Relaxed point defects in S4GeAg2Ba (I-42m)

Each is one defect in a periodic cell, named by the atoms that it adds and removes. Nearby atoms may have rearranged, and its site needn't be the most stable one. Unless it was free, the lattice is the bulk crystal's, which may come from another functional.

S in place of one Ba atom (Ag12Ba5Ge6S25, charge -3, atomic moments summing to 0.7 μB), relaxed in r2SCAN:
48
Lattice="-6.8303 0 8.1292 -6.8303 0 -8.1292 -3.4152 -10.2455 -4.0646" pbc="T T T"
Ag -9.948 -7.591 -9.513
S -8.236 -5.678 -9.394
S -10.555 -9.987 -8.314
Ge -6.811 -6.698 -8.021
S -8.126 -1.431 -7.303
Ag -12.932 -10.144 -6.819
S -7.942 -8.054 -6.674
Ag -10.381 -7.419 -6.643
Ag -6.936 -3.236 -5.931
S -4.657 -8.884 -5.384
S -9.071 -4.713 -5.392
S -11.575 -8.946 -4.978
S -5.768 -1.167 -4.553
Ba -13.629 -6.843 -4.062
Ba -6.905 -6.655 -4.069
Ge -10.286 -3.488 -4.032
S -15.568 -9.081 -3.085
S -4.682 -4.665 -2.956
S -11.623 -4.765 -2.786
Ag -6.61 -3.104 -2.79
Ag -3.95 -0.276 -2.72
S -8.88 -9.006 -2.617
S -9.001 -2.355 -2.626
Ag -13.682 -3.318 -2.468
Ag -10.141 -6.905 -1.739
S -5.638 -7.889 -1.572
S -12.274 -1.311 -1.484
S -12.354 -8.006 -1.151
S -8.192 -5.428 -1.162
S -5.618 -1.384 -0.961
Ba -3.475 -3.493 -0.15
Ge -6.829 -6.786 -0.062
Ba -10.231 -10.182 0.061
Ba -10.246 -3.371 0.086
Ge -6.831 -0.013 0.242
S -7.868 -8.285 1.204
S -5.419 -5.663 1.24
S -12.421 -5.286 1.331
S -8.22 -1.269 1.519
Ag -10.358 -0.064 2.295
Ag -10.105 -6.896 2.366
Ag -6.776 -3.371 2.473
Ag -2.771 -0.157 2.46
S -8.834 -4.821 2.732
S -4.625 -2.074 2.831
Ge -10.391 -3.315 3.674
S -9.023 -2.151 5.185
Ge -6.742 -0.053 7.913

S in place of one Ge atom (Ag12Ba6Ge5S25, charge +2), loosely relaxed in r2SCAN:
48
Lattice="-6.8303 0 8.1292 -6.8303 0 -8.1292 -3.4152 -10.2455 -4.0646" pbc="T T T"
S -8.12 -5.564 -9.403
S -8.038 -1.143 -6.948
S -8.076 -8.151 -6.826
Ag -10.204 -6.819 -6.023
Ag -6.743 -3.528 -5.748
S -4.598 -9.063 -5.28
S -11.554 -8.927 -5.313
S -8.927 -4.636 -5.348
S -4.73 -2.125 -5.308
Ge -10.246 -10.232 -4.073
Ba -13.68 -6.798 -4.124
Ge -10.247 -3.361 -4.075
S -3.444 -10.199 -4.043
Ba -6.843 -6.807 -4.03
Ba -6.877 -0.015 -3.95
S -15.947 -9.032 -2.85
S -8.951 -8.935 -2.816
S -11.571 -4.667 -2.843
S -4.712 -4.703 -2.799
S -9.014 -2.113 -2.722
Ag -13.615 -3.364 -2.25
Ag -3.426 -0.043 -2.291
Ag -10.268 -6.814 -2.143
Ag -10.241 -0.034 -2.057
Ag -6.82 -10.222 -1.901
Ag -3.381 -6.794 -1.896
Ag -6.819 -3.418 -1.719
S -12.451 -8.153 -1.362
S -5.522 -8.109 -1.26
S -8.139 -5.534 -1.255
S -5.534 -1.286 -1.265
S -12.443 -1.141 -1.191
Ba -10.227 -10.242 -0.122
Ge -13.664 -6.86 -0.016
Ge -6.831 -6.822 0.002
Ba -10.275 -3.436 0.028
Ba -3.406 -3.431 -0.043
S -8.127 -8.15 1.235
S -8.124 -1.299 1.235
S -12.331 -5.621 1.253
S -5.521 -5.539 1.262
Ag -6.816 -3.414 1.734
Ag -10.21 -6.814 1.856
Ag -10.219 -0.062 2.339
S -4.639 -2.082 2.716
S -8.952 -4.695 2.766
Ge -10.232 -3.455 4.062
S -8.922 -2.128 5.303

S in place of one Ge atom (Ag12Ba6Ge5S25, charge +1, atomic moments summing to 0.7 μB), loosely relaxed in r2SCAN:
48
Lattice="-6.8303 0 8.1292 -6.8303 0 -8.1292 -3.4152 -10.2455 -4.0646" pbc="T T T"
S -9.168 -8.907 -10.863
S -8.082 -5.496 -9.376
Ba -10.274 -10.199 -8.039
S -8.088 -8.109 -6.817
S -8.134 -1.074 -6.832
Ag -6.767 -3.47 -6.121
Ag -10.243 -6.816 -5.705
S -8.901 -4.651 -5.454
S -11.568 -8.958 -5.314
S -4.764 -2.109 -5.331
S -4.683 -8.978 -5.167
Ba -13.706 -6.809 -4.101
Ge -10.193 -3.402 -4.124
Ge -3.435 -3.409 -4.073
Ba -6.843 -6.777 -4.013
S -3.5 -10.141 -3.938
S -11.466 -4.798 -2.941
S -8.968 -8.971 -2.79
S -4.732 -4.679 -2.79
S -8.881 -2.182 -2.814
Ag -10.198 -6.86 -2.648
Ag -3.455 -0.012 -2.519
Ag -10.186 -0.081 -2.296
Ag -3.36 -6.694 -2.244
Ag -13.568 -3.457 -1.81
Ag -6.838 -10.19 -1.626
S -12.214 -1.438 -1.605
Ag -6.83 -3.444 -1.544
S -12.465 -8.159 -1.37
S -5.579 -1.298 -1.284
S -5.557 -8.08 -1.225
S -8.135 -5.541 -1.225
Ge -13.633 -6.853 -0.007
Ba -10.278 -3.432 -0.049
Ba -3.404 -3.375 -0.04
Ge -6.854 -0.021 0.011
Ge -6.843 -6.811 0.056
S -8.12 -8.148 1.298
S -12.292 -5.626 1.252
S -5.529 -5.524 1.318
S -8.142 -1.321 1.268
Ag -6.829 -3.416 1.55
Ag -10.23 -6.869 2.27
Ag -10.243 -0.051 2.509
S -4.632 -2.092 2.734
S -8.999 -4.687 2.774
Ba -6.815 -0.019 4.034
S -8.977 -2.102 5.32

Ag in place of one S atom (Ag13Ba6Ge6S23, charge -1), relaxed in r2SCAN:
48
Lattice="-6.8303 0 8.1292 -6.8303 0 -8.1292 -3.4152 -10.2455 -4.0646" pbc="T T T"
S -8.168 -5.537 -9.477
Ge -6.914 -0.121 -7.771
S -8.195 -8.182 -7.006
S -8.428 -1.588 -6.84
Ag -6.915 -3.575 -6.629
Ag -6.81 -10.228 -5.973
Ag -10.205 -6.898 -5.995
S -4.701 -1.988 -5.52
S -11.568 -9.01 -5.31
S -9.033 -4.764 -5.286
S -4.717 -9.056 -5.227
Ag -13.92 -9.989 -5.137
Ba -6.795 -6.836 -4.181
Ba -13.373 -6.52 -4.168
Ba -6.942 -0.088 -4.159
Ge -10.244 -3.398 -4.015
Ag -15.464 -8.647 -3.012
S -4.846 -4.51 -2.978
S -8.966 -8.948 -2.784
S -9.022 -2.04 -2.756
S -11.473 -4.654 -2.646
Ag -3.481 -6.595 -2.389
Ag -6.851 -10.2 -2.24
Ag -10.176 -6.788 -2.191
Ag -6.975 -3.36 -2.183
Ag -13.755 -3.399 -1.648
S -5.409 -8.092 -1.436
S -12.395 -8.127 -1.344
S -8.043 -5.574 -1.336
S -5.538 -1.245 -1.342
S -12.447 -1.335 -1.157
Ge -13.709 -6.851 -0.066
Ge -6.75 -6.885 -0.101
Ba -3.542 -3.464 -0.109
Ba -10.207 -3.434 -0.022
Ge -6.801 -0.027 0.002
Ba -10.185 -10.207 0.13
S -5.441 -5.577 1.129
S -7.99 -8.131 1.247
S -12.373 -5.623 1.212
S -7.989 -1.396 1.269
Ag -10.038 -0.029 2.028
Ag -6.793 -3.56 2.06
S -9.024 -4.694 2.717
S -4.796 -2.183 2.878
Ag -9.81 -7.168 2.952
Ge -10.274 -3.283 3.93
S -8.976 -2.078 5.258

Ag in place of one S atom (Ag13Ba6Ge6S23, charge -3), relaxed in r2SCAN:
48
Lattice="-6.8303 0 8.1292 -6.8303 0 -8.1292 -3.4152 -10.2455 -4.0646" pbc="T T T"
S -8.096 -5.562 -9.348
Ba -10.27 -10.242 -8.262
Ge -6.997 -0.106 -7.919
S -8.109 -8.139 -6.94
S -8.453 -1.577 -6.87
Ag -6.735 -3.396 -6.434
Ag -10.121 -6.819 -5.907
S -4.69 -1.938 -5.466
S -4.868 -9.123 -5.378
S -11.396 -8.944 -5.424
S -8.923 -4.721 -5.259
Ag -14.017 -9.864 -5.043
Ge -10.163 -10.217 -4.092
Ba -6.699 -6.866 -4.109
Ba -13.443 -6.632 -4.036
Ge -10.214 -3.391 -4.024
Ag -15.58 -8.709 -2.993
S -4.852 -4.513 -2.913
S -8.892 -8.93 -2.79
S -9.018 -1.965 -2.81
S -11.406 -4.671 -2.668
Ag -3.467 -6.625 -2.467
Ag -13.415 -10.116 -2.397
Ag -6.797 -10.16 -2.159
Ag -7.005 -3.335 -2.192
Ag -3.469 -0.127 -1.993
Ag -10.128 -6.794 -1.82
Ag -13.711 -3.492 -1.564
S -5.438 -8.053 -1.318
S -12.57 -1.383 -1.317
S -5.544 -1.314 -1.316
S -12.216 -8.057 -1.191
S -8.037 -5.517 -1.236
Ba -3.518 -3.518 -0.072
Ge -6.794 -6.885 0.018
Ba -10.235 -3.207 -0.03
Ba -10.225 -10.244 0.101
Ge -13.576 -6.818 0.052
S -8.084 -8.135 1.322
S -5.488 -5.587 1.266
S -12.306 -5.543 1.341
S -7.93 -1.308 1.288
Ag -6.821 -3.519 2.251
S -9.042 -4.615 2.622
S -4.77 -2.195 2.853
Ag -9.875 -7.186 3.018
Ge -10.304 -3.312 3.918
S -8.964 -2.191 5.24

Ag in place of one S atom (Ag13Ba6Ge6S23, charge -2, atomic moments summing to 0.6 μB), loosely relaxed in r2SCAN:
48
Lattice="-6.8303 0 8.1292 -6.8303 0 -8.1292 -3.4152 -10.2455 -4.0646" pbc="T T T"
S -8.12 -5.551 -9.42
Ge -6.965 -0.097 -7.822
S -8.146 -8.158 -6.983
S -8.449 -1.57 -6.847
Ag -6.765 -3.416 -6.476
Ag -10.155 -6.872 -5.919
S -4.678 -1.954 -5.493
S -11.468 -8.984 -5.364
S -4.779 -9.065 -5.294
S -8.989 -4.739 -5.277
Ag -13.99 -9.873 -5.068
Ba -6.891 -0.042 -4.167
Ba -6.772 -6.842 -4.138
Ba -13.382 -6.589 -4.081
Ge -10.222 -3.397 -4.002
Ag -15.534 -8.661 -2.994
S -4.851 -4.512 -2.942
S -8.914 -8.938 -2.779
S -9.001 -2.002 -2.778
S -11.432 -4.659 -2.638
Ag -3.472 -6.587 -2.413
Ag -13.408 -10.147 -2.324
Ag -6.823 -10.171 -2.178
Ag -6.983 -3.348 -2.175
Ag -3.43 -0.024 -1.98
Ag -10.157 -6.801 -1.886
Ag -13.716 -3.447 -1.606
S -5.411 -8.065 -1.364
S -8.035 -5.554 -1.273
S -5.53 -1.281 -1.322
S -12.264 -8.074 -1.215
S -12.519 -1.35 -1.21
Ba -3.514 -3.498 -0.083
Ge -6.758 -6.881 -0.021
Ge -13.626 -6.812 0.012
Ba -10.206 -3.315 -0.023
Ge -6.757 -0.001 -0.002
Ba -10.199 -10.233 0.129
S -5.457 -5.573 1.214
S -8.039 -8.134 1.292
S -12.343 -5.548 1.302
S -7.95 -1.347 1.293
Ag -6.815 -3.546 2.208
S -9.032 -4.661 2.703
S -4.78 -2.201 2.876
Ag -9.855 -7.162 2.973
Ge -10.285 -3.281 3.946
S -8.971 -2.106 5.271

Ag in place of one Ba atom (Ag13Ba5Ge6S24, charge -1), loosely relaxed in r2SCAN:
48
Lattice="-6.8303 0 8.1292 -6.8303 0 -8.1292 -3.4152 -10.2455 -4.0646" pbc="T T T"
S -8.126 -5.564 -9.413
Ge -6.837 -6.852 -8.12
Ag -11.372 -9.713 -7.613
S -8.142 -1.332 -6.958
S -8.157 -8.138 -6.899
Ag -6.74 -3.367 -6.484
Ag -10.139 -6.834 -5.62
S -4.732 -8.98 -5.41
S -8.904 -4.681 -5.326
S -4.71 -2.123 -5.344
S -11.454 -8.919 -5.196
Ge -3.451 -10.241 -4.096
Ba -6.797 -6.879 -4.096
Ba -13.636 -6.822 -4.051
Ge -10.165 -3.398 -4.017
S -15.792 -8.929 -2.915
S -4.708 -4.717 -2.839
S -8.827 -2.093 -2.799
S -8.876 -9.011 -2.689
S -11.444 -4.712 -2.74
Ag -3.624 -0.123 -2.579
Ag -10.183 -6.875 -2.481
Ag -3.377 -6.815 -2.496
Ag -10.466 -0.166 -2.446
Ag -13.64 -3.482 -1.578
Ag -6.772 -3.407 -1.6
Ag -13.978 -10.103 -1.449
S -12.395 -8.136 -1.295
S -5.435 -8.107 -1.254
S -8.05 -5.546 -1.275
S -12.409 -1.339 -1.287
S -5.485 -1.325 -1.189
Ge -6.776 -6.843 0.008
Ba -10.193 -3.382 0.023
Ba -3.384 -3.441 -0.004
Ge -6.745 -0.038 0.073
S -8.077 -8.134 1.268
S -12.363 -5.555 1.259
S -5.499 -5.569 1.315
S -8.094 -1.286 1.322
Ag -6.757 -3.403 1.571
Ag -10.218 -6.872 2.465
Ag -3.173 -0.106 2.531
S -8.94 -4.734 2.753
S -4.669 -2.122 2.87
Ge -10.243 -3.427 4.009
Ba -6.895 -0.012 4.059
S -8.964 -2.174 5.324

Ba in place of one S atom (Ag12Ba7Ge6S23, charge +2), loosely relaxed in r2SCAN:
48
Lattice="-6.8303 0 8.1292 -6.8303 0 -8.1292 -3.4152 -10.2455 -4.0646" pbc="T T T"
S -8.147 -5.637 -9.6
S -8.237 -8.163 -7.065
S -8.109 -1.189 -6.925
Ag -6.96 -3.367 -6.428
Ag -10.251 -6.842 -6.34
S -4.821 -8.949 -5.619
S -8.973 -4.758 -5.362
S -4.772 -1.999 -5.37
S -11.58 -8.97 -5.263
Ba -13.394 -6.515 -4.393
Ba -6.815 -6.847 -4.126
Ge -10.26 -3.523 -4.066
Ge -3.484 -3.387 -4.135
Ge -10.219 -10.237 -4.035
Ba -7.215 -0.311 -3.853
S -4.828 -4.588 -2.864
S -8.906 -8.95 -2.801
S -11.529 -4.774 -2.731
S -9.065 -2.284 -2.658
Ag -3.507 -0.024 -2.219
Ag -10.233 -6.874 -2.065
Ag -13.683 -3.438 -2.066
Ba -15.343 -8.722 -2.047
Ag -6.894 -3.435 -1.904
Ag -10.294 -0.092 -1.757
S -5.433 -8.177 -1.355
S -12.421 -8.152 -1.334
Ag -3.766 -6.298 -1.279
S -8.126 -5.626 -1.29
S -12.448 -1.355 -1.308
S -5.562 -1.268 -1.289
Ge -6.786 -6.895 -0.097
Ba -9.959 -10.23 0.03
Ge -13.655 -6.785 -0.017
Ba -10.305 -3.427 0.021
Ba -3.344 -3.189 -0.041
S -5.427 -5.476 0.994
S -8.066 -1.366 1.222
S -7.966 -8.127 1.307
S -12.463 -5.481 1.25
Ag -3.456 -0.1 1.799
Ag -6.825 -3.473 1.856
Ag -10.199 -6.915 2.187
S -9.051 -4.725 2.719
S -4.708 -2.233 2.799
Ag -9.6 -0.416 3.025
Ge -10.235 -10.041 3.922
S -8.931 -2.094 5.176

Ba in place of one S atom (Ag12Ba7Ge6S23, charge +4), loosely relaxed in r2SCAN:
48
Lattice="-6.8303 0 8.1292 -6.8303 0 -8.1292 -3.4152 -10.2455 -4.0646" pbc="T T T"
S -8.261 -5.816 -9.65
S -8.008 -1.213 -6.962
S -8.235 -8.082 -6.894
Ag -13.568 -10.139 -6.202
Ag -6.775 -3.43 -6.201
Ag -10.195 -6.722 -6.145
Ag -7.075 -9.958 -5.61
S -4.787 -8.982 -5.546
S -8.855 -4.625 -5.267
S -11.509 -8.885 -5.224
S -4.752 -2.072 -5.156
Ba -13.239 -6.426 -4.204
Ba -6.803 -6.682 -4.059
Ge -10.209 -10.208 -4.004
Ge -10.146 -3.356 -3.99
Ge -3.461 -3.448 -3.945
Ba -6.893 -0.087 -3.745
Ba -16.016 -8.929 -3.447
S -8.837 -8.918 -2.827
S -11.297 -4.734 -2.649
S -4.751 -4.591 -2.61
S -8.974 -2.065 -2.62
Ag -10.159 -6.917 -2.142
Ag -13.432 -3.697 -2.098
Ag -6.909 -3.395 -1.691
S -12.578 -8.248 -1.503
S -12.412 -1.22 -1.353
Ag -3.704 -6.68 -1.282
S -5.578 -8.239 -1.197
S -8.14 -5.556 -1.17
S -5.479 -1.304 -1.151
Ge -0.921 -0.858 -1.006
Ba -10.059 -10.137 -0.155
Ge -13.754 -6.945 -0.125
Ge -6.828 -6.83 0.038
Ba -3.331 -3.403 0.122
Ba -10.245 -3.323 0.083
S -12.426 -5.58 1.061
S -5.436 -5.499 1.153
S -8.042 -1.31 1.308
S -8.121 -8.021 1.45
Ag -10.221 -6.6 1.574
Ag -6.738 -3.408 1.685
Ag -3.396 -0.143 2.009
Ag -10.077 -0.228 2.593
S -8.985 -4.652 2.897
S -4.677 -2.17 2.871
S -8.542 -2.235 5.397

Ba in place of one S atom (Ag12Ba7Ge6S23, charge +1, atomic moments summing to 0.7 μB), relaxed in r2SCAN:
48
Lattice="-6.8303 0 8.1292 -6.8303 0 -8.1292 -3.4152 -10.2455 -4.0646" pbc="T T T"
S -8.237 -5.694 -9.739
S -8.174 -8.107 -7.059
S -8.152 -1.198 -6.948
Ag -10.239 -6.875 -6.462
Ag -6.911 -10.232 -6.379
Ag -6.998 -3.32 -6.404
S -4.808 -8.929 -5.581
S -9.022 -4.768 -5.357
S -4.748 -1.932 -5.352
S -11.605 -9.003 -5.26
Ba -13.412 -6.551 -4.335
Ba -6.852 -6.842 -4.139
Ge -10.289 -3.523 -4.061
Ge -3.495 -3.362 -4.126
Ba -7.248 -0.287 -3.848
S -4.892 -4.533 -2.877
S -8.907 -8.976 -2.828
S -11.546 -4.769 -2.707
S -9.108 -2.255 -2.667
Ag -13.704 -3.458 -2.096
Ba -15.182 -8.831 -1.939
Ag -10.253 -6.892 -1.941
Ag -6.962 -3.391 -1.914
Ag -10.333 -0.064 -1.651
Ag -3.778 -6.417 -1.594
S -12.319 -8.262 -1.359
S -5.49 -8.187 -1.358
S -8.151 -5.609 -1.292
S -12.469 -1.325 -1.257
S -5.539 -1.275 -1.332
Ge -6.806 -6.882 -0.097
Ba -3.356 -3.283 -0.072
Ge -13.511 -6.647 -0.033
Ba -10.337 -3.413 0.042
Ge -6.789 -0.024 -0.002
Ba -9.93 -10.204 0.066
S -5.431 -5.515 1.016
S -8 -1.471 1.153
S -7.99 -8.083 1.331
S -12.389 -5.321 1.506
Ag -3.485 -0.125 1.718
Ag -6.785 -3.542 1.905
Ag -10.258 -6.847 2.208
S -9.027 -4.678 2.745
S -4.729 -2.23 2.806
Ag -9.441 -0.516 2.973
Ge -10.235 -9.985 3.998
S -8.932 -2.088 5.209

Ba in place of one Ag atom (Ag11Ba7Ge6S24, charge +1), loosely relaxed in r2SCAN:
48
Lattice="-6.8303 0 8.1292 -6.8303 0 -8.1292 -3.4152 -10.2455 -4.0646" pbc="T T T"
S -8.089 -5.511 -9.387
Ge -6.842 -6.833 -8.114
S -8.146 -8.147 -6.903
S -8.111 -1.307 -6.846
Ag -13.708 -10.185 -6.062
Ag -10.224 -6.852 -6.109
Ag -6.811 -3.393 -6.083
Ag -6.715 -10.161 -6.022
S -8.992 -4.664 -5.381
S -4.675 -2.092 -5.401
S -11.506 -9.006 -5.344
S -4.63 -8.879 -5.154
Ba -13.394 -6.849 -4.07
Ba -7.119 -6.811 -4.065
Ge -10.264 -3.401 -4.069
Ba -6.791 -0.057 -4.059
Ge -3.495 -3.309 -4.014
Ba -3.423 -6.858 -2.934
S -15.474 -9.274 -2.82
S -11.472 -4.721 -2.77
S -4.986 -4.395 -2.754
S -9.038 -2.036 -2.82
S -9.014 -8.946 -2.705
Ag -13.664 -3.458 -1.984
Ag -7.03 -3.192 -1.974
Ag -10.213 -6.814 -1.803
S -12.41 -1.355 -1.373
S -5.635 -8.185 -1.271
S -12.344 -8.115 -1.216
S -8.118 -5.485 -1.207
S -5.454 -1.203 -1.25
Ge -6.824 -6.815 0.012
Ba -10.276 -3.384 0.017
Ba -3.431 -3.348 0.015
Ge -13.583 -0.108 0.018
Ge -6.786 -0.006 0.027
S -5.48 -5.549 1.235
S -8.009 -1.421 1.233
S -8.13 -8.057 1.323
S -12.41 -5.567 1.343
Ag -10.267 -6.8 1.563
Ag -6.891 -3.583 2.145
Ag -9.932 -0.093 2.055
Ag -3.459 -0.073 2.189
S -4.774 -2.157 2.807
S -9.033 -4.776 2.997
Ba -6.818 -0.021 4.09
S -8.972 -2.074 5.358

Ge in place of one S atom (Ag12Ba6Ge7S23, charge -2), loosely relaxed in r2SCAN:
48
Lattice="-6.8303 0 8.1292 -6.8303 0 -8.1292 -3.4152 -10.2455 -4.0646" pbc="T T T"
S -8.115 -5.513 -9.361
Ba -10.256 -10.223 -8.223
S -8.129 -8.107 -6.925
S -8.261 -1.442 -6.935
Ag -6.804 -3.43 -6.194
Ag -10.233 -6.866 -6.095
S -4.861 -9.102 -5.435
S -11.526 -8.989 -5.405
S -8.989 -4.728 -5.357
S -4.693 -2.068 -5.42
Ag -14.15 -9.704 -5.007
Ba -6.782 -6.86 -4.148
Ba -13.442 -6.627 -4.062
Ge -10.208 -3.397 -4.058
Ge -15.705 -8.878 -2.87
S -4.754 -4.66 -2.896
S -8.929 -8.979 -2.842
S -8.971 -2.038 -2.835
S -11.409 -4.697 -2.724
Ag -6.91 -3.402 -2.368
Ag -13.553 -10.094 -2.317
Ag -3.364 -6.768 -2.347
Ag -6.811 -10.24 -2.18
Ag -3.532 -0.09 -1.964
Ag -10.126 -6.859 -1.934
Ag -13.674 -3.511 -1.827
S -5.52 -8.095 -1.375
S -12.512 -1.405 -1.411
S -8.073 -5.51 -1.313
S -5.596 -1.335 -1.306
S -12.273 -8.025 -1.225
Ge -6.811 -6.85 -0.068
Ba -3.465 -3.457 -0.069
Ba -10.241 -10.231 0.008
Ge -13.61 -6.774 0.04
Ba -10.247 -3.352 -0.042
Ge -0.08 -0.078 -0.022
Ge -6.835 -0.004 -0.038
S -8.104 -8.133 1.171
S -5.508 -5.553 1.189
S -12.322 -5.528 1.328
S -8.088 -1.287 1.278
Ag -6.87 -3.462 2.237
S -9.013 -4.717 2.68
S -4.757 -2.187 2.801
Ag -9.698 -7.336 3.101
Ge -10.261 -3.389 3.962
S -8.981 -2.147 5.248

Ge in place of one S atom (Ag12Ba6Ge7S23, charge -1, atomic moments summing to 0.6 μB), loosely relaxed in r2SCAN:
48
Lattice="-6.8303 0 8.1292 -6.8303 0 -8.1292 -3.4152 -10.2455 -4.0646" pbc="T T T"
S -8.132 -5.526 -9.375
S -8.149 -8.118 -6.948
S -8.239 -1.423 -6.884
Ag -6.774 -3.454 -6.194
Ag -10.222 -6.838 -6.09
S -4.852 -9.083 -5.429
S -11.505 -8.979 -5.383
S -4.688 -2.033 -5.418
S -8.968 -4.71 -5.345
Ag -13.99 -9.859 -5.132
Ba -6.814 -6.858 -4.127
Ba -13.44 -6.63 -4.063
Ba -6.862 -0.01 -4.116
Ge -10.203 -3.394 -4.048
Ge -15.682 -8.827 -3.107
S -4.749 -4.649 -2.895
S -8.929 -8.977 -2.819
S -8.966 -2.061 -2.791
S -11.423 -4.694 -2.729
Ag -3.379 -6.8 -2.384
Ag -13.637 -10.102 -2.331
Ag -6.915 -3.434 -2.28
Ag -6.821 -10.224 -2.153
Ag -3.546 -0.061 -2.015
Ag -10.168 -6.858 -1.917
Ag -13.681 -3.513 -1.909
S -12.493 -1.401 -1.38
S -5.475 -8.095 -1.338
S -8.081 -5.561 -1.279
S -5.59 -1.342 -1.286
S -12.309 -8.06 -1.242
Ba -3.456 -3.454 -0.054
Ba -10.238 -10.225 0.006
Ge -6.784 -6.856 -0.025
Ge -13.623 -6.786 0.022
Ba -10.24 -3.399 -0.024
Ge -0.131 -0.12 -0.04
Ge -6.824 -0.011 -0.015
S -8.074 -8.146 1.239
S -5.505 -5.535 1.218
S -12.327 -5.558 1.325
S -8.117 -1.271 1.282
Ag -6.85 -3.425 2.24
S -8.998 -4.684 2.708
S -4.735 -2.163 2.815
Ag -9.817 -7.196 2.959
Ge -10.258 -3.356 3.983
S -8.975 -2.121 5.274
